Relaxed surfaces of CdSiAlAs3 (C2221)

Miller indices refer to the conventional cell with roughly a = 16.6 Å, b = 5.8 Å, c = 5.8 Å. A slab's termination, or an adsorbate's site, needn't be the most stable one. Unless it was free, the lattice is the bulk crystal's, which may come from another functional.

A (310) slab (6 Al, 18 As, 6 Cd and 6 Si atoms), relaxed in r2SCAN:
36
Lattice="5.7549 0 0 0 12.1399 0 0 0 24.6704" pbc="T T F"
As 4.644 6.294 6.931
As 3.995 2.341 7.018
As 4.152 10.032 7.248
Cd 5.393 0.228 7.673
Al 5.4 4.123 7.768
Si 5.483 8.212 7.861
Cd 2.99 6.069 9.027
As 1.572 8.271 9.219
Al 3.05 2.111 9.255
Si 2.933 10.224 9.272
As 1.652 0.051 9.372
As 1.415 3.996 9.427
As 4.575 2.029 11.256
As 4.37 5.864 11.337
As 4.237 10.188 11.253
Al 0.104 12.067 11.313
Si 0.109 4.023 11.409
Cd 0.038 8.059 11.404
Cd 2.915 1.853 13.266
As 1.492 4.048 13.333
Si 2.986 5.888 13.261
As 1.697 7.883 13.414
Al 2.982 9.985 13.357
As 1.36 11.864 13.417
As 4.292 5.915 15.244
As 4.53 9.861 15.298
Al 0.172 7.801 15.416
Si 0.055 11.827 15.398
As 4.449 1.64 15.451
Cd 0.113 3.842 15.644
Si 2.606 1.7 16.809
Al 2.523 5.788 16.902
Cd 2.515 9.683 16.997
As 1.274 12.019 17.422
As 1.766 3.618 17.74
As 1.117 7.571 17.652

A (011) slab (10 Al, 30 As, 10 Cd and 10 Si atoms), relaxed in r2SCAN:
60
Lattice="8.2385 0 0 0 16.6349 0 0 0 23.0132" pbc="T T F"
As 8.02 2.866 6.794
As 4.131 8.411 6.807
As 3.715 13.678 7.176
As 0.056 13.825 7.336
As 7.843 8.111 7.385
As 3.97 2.711 7.452
Cd 1.898 9.459 7.691
Al 1.731 3.809 7.834
Si 5.899 9.356 7.84
Cd 5.941 14.892 7.794
Al 6.139 3.908 7.855
Si 1.973 14.918 7.965
Cd 7.979 1.68 9.213
Cd 3.97 7.14 9.193
As 5.963 11.226 9.213
As 1.931 0.161 9.319
As 1.753 5.665 9.407
Al 3.901 12.598 9.397
Al 8.066 12.559 9.43
Si 3.91 1.488 9.469
Si 8.055 7.028 9.472
As 5.855 0.148 9.57
As 6.129 5.644 9.553
As 1.883 11.198 9.64
As 3.813 2.887 11.4
As 8.118 8.382 11.447
Al 5.931 4.188 11.507
Al 1.811 4.346 11.507
Si 1.811 9.762 11.507
Cd 5.931 9.853 11.507
As 4.068 13.912 11.519
As 7.793 13.912 11.494
Cd 1.811 15.274 11.507
Si 5.931 15.401 11.507
As 8.048 2.887 11.614
As 3.744 8.382 11.567
As 6.006 0.148 13.443
As 1.74 11.198 13.373
Si 7.952 1.488 13.544
As 5.732 5.644 13.46
Si 3.807 7.028 13.542
As 1.87 5.665 13.606
Al 3.796 12.559 13.583
Al 7.961 12.598 13.616
As 1.692 0.161 13.694
Cd 3.882 1.68 13.801
Cd 7.892 7.14 13.82
As 5.899 11.226 13.8
Si 1.65 14.918 15.049
Al 1.892 3.809 15.179
Al 5.722 3.908 15.159
Si 5.963 9.356 15.174
Cd 5.92 14.892 15.22
Cd 1.725 9.459 15.323
As 7.892 2.711 15.561
As 4.018 8.111 15.629
As 3.567 13.825 15.677
As 8.147 13.678 15.837
As 3.842 2.866 16.219
As 7.731 8.411 16.206

A (301) slab (12 Al, 36 As, 12 Cd and 12 Si atoms), relaxed in r2SCAN:
72
Lattice="5.8953 0 0 0 23.9748 0 0 0 24.6609" pbc="T T F"
As 1.726 15.257 6.923
As 1.719 11.473 7.016
As 1.163 19.089 7.093
As 1.118 23.328 7.085
As 1.327 3.668 7.229
As 1.484 7.659 7.229
Cd 2.623 1.378 7.607
Cd 2.576 21.251 7.709
Al 2.621 5.552 7.897
Si 2.629 9.536 7.911
Si 2.668 13.446 7.881
Al 2.557 17.381 7.934
As 4.706 1.473 9.178
Si 0.116 3.442 9.205
As 4.643 5.419 9.162
Cd 0.135 11.47 9.236
Cd 0.144 15.556 9.163
Si 0.152 23.443 9.18
Al 0.053 7.473 9.269
Al 0.146 19.519 9.26
As 4.405 9.406 9.355
As 4.601 21.543 9.405
As 4.36 13.493 9.464
As 4.433 17.612 9.518
As 1.377 3.525 11.226
As 1.434 23.368 11.208
Cd 3.078 1.451 11.263
Cd 3.018 5.56 11.27
As 1.443 7.714 11.311
As 1.711 15.563 11.337
As 1.647 19.452 11.263
Al 2.995 9.615 11.397
As 1.646 11.68 11.406
Si 3.031 13.606 11.437
Si 3.046 17.556 11.449
Al 3.073 21.513 11.367
Si 0.098 3.611 13.212
Si 0.083 7.56 13.224
As 4.659 5.603 13.324
As 4.594 9.486 13.255
Al 0.048 11.552 13.264
As 4.391 13.453 13.35
Al 0.126 23.628 13.294
As 4.595 1.715 13.398
Cd 0.071 15.606 13.391
As 4.325 17.642 13.435
Cd 0.13 19.716 13.398
As 4.382 21.773 13.453
As 1.485 3.555 15.143
As 1.412 7.673 15.196
As 1.458 11.76 15.306
As 1.653 23.599 15.256
Al 3.094 1.648 15.401
Cd 3.082 9.696 15.425
Al 3 13.693 15.392
Cd 3.092 5.61 15.498
As 1.696 15.747 15.499
Si 3.064 17.724 15.456
As 1.758 19.694 15.483
Si 3.099 21.698 15.481
Al 5.505 3.785 16.727
Si 5.576 11.63 16.75
Si 5.615 7.72 16.78
Al 5.568 15.615 16.764
Cd 5.524 23.89 16.952
Cd 5.571 19.788 17.054
As 4.432 13.508 17.432
As 4.274 17.499 17.432
As 4.111 2.077 17.568
As 4.666 9.693 17.645
As 4.065 21.813 17.575
As 4.674 5.91 17.738

A (001) slab (8 Al, 24 As, 8 Cd and 8 Si atoms), relaxed in r2SCAN:
48
Lattice="5.8953 0 0 0 16.6349 0 0 0 25.8898" pbc="T T F"
As 4.89 15.774 7.104
As 4.46 5.963 7.3
As 1.062 14.274 7.405
Cd 2.498 7.669 7.923
Si 3.039 15.198 8.644
Cd 5.575 1.016 8.724
Si 0.114 7.089 8.722
Al 3.405 4.696 9.069
Al 0.277 12.812 9.198
As 1.294 5.377 9.948
As 4.571 8.568 9.886
As 1.812 0.136 9.985
As 1.484 10.905 10.104
As 4.118 13.66 10.05
As 4.432 2.79 10.266
Cd 2.986 7.02 11.338
Cd 0.006 15.268 11.37
Si 5.841 9.758 11.502
Si 2.993 1.397 11.576
Al 0.116 4.098 11.625
Al 2.817 12.315 11.591
As 1.621 2.733 12.938
As 1.327 8.342 12.908
As 4.476 11.099 12.887
As 4.569 5.584 12.952
As 1.528 13.853 13.002
As 4.275 16.611 12.981
Al 3.064 4.22 14.265
Si 0.045 6.92 14.314
Al 5.764 12.637 14.299
Si 2.893 15.195 14.388
Cd 2.953 9.684 14.52
Cd 0.038 1.297 14.552
As 1.485 5.527 15.624
As 1.17 11.293 15.839
As 4.431 14.048 15.786
As 4.242 2.941 15.941
As 4.759 8.181 15.905
As 1.623 16.385 16.004
Al 3.225 12.141 16.692
Al 0.458 3.622 16.821
Si 3.062 1.229 17.168
Cd 2.628 7.302 17.165
Si 0.091 9.755 17.246
Cd 5.446 0.648 17.966
As 4.01 10.678 18.485
As 1.512 2.354 18.59
As 1.942 9.179 18.786
